Relaxed surfaces of La4Te2Cl3 (P-3m1)

Miller indices refer to the conventional cell with roughly a = 4.4 Å, c = 16.3 Å. A slab's termination, or an adsorbate's site, needn't be the most stable one. Unless it was free, the lattice is the bulk crystal's, which may come from another functional.

A (0001) slab with Cl beyond the crystal's formula (4 Cl, 4 La and 2 Te atoms), relaxed in r2SCAN+rVV10:
10
Lattice="4.4168 0 0 -2.2084 3.825 0 0 0 31.7736" pbc="T T F"
Cl 0 0 7.826
La 0 2.55 9.38
Te 2.208 1.275 11.233
La 0 0 13.087
Cl 0 2.55 14.615
Cl 2.208 1.275 17.158
La 0 0 18.687
Te 0 2.55 20.541
La 2.208 1.275 22.394
Cl 0 0 23.948

A (0001) slab (3 Cl, 4 La and 2 Te atoms), relaxed in r2SCAN+rVV10:
9
Lattice="4.4168 0 0 -2.2084 3.825 0 0 0 29.2474" pbc="T T F"
Cl 2.208 1.275 7.778
La 0 0 9.329
Te 0 2.55 11.168
La 2.208 1.275 13.039
Cl 0 0 14.624
La 0 2.55 16.208
Te 2.208 1.275 18.079
La 0 0 19.919
Cl 0 2.55 21.469
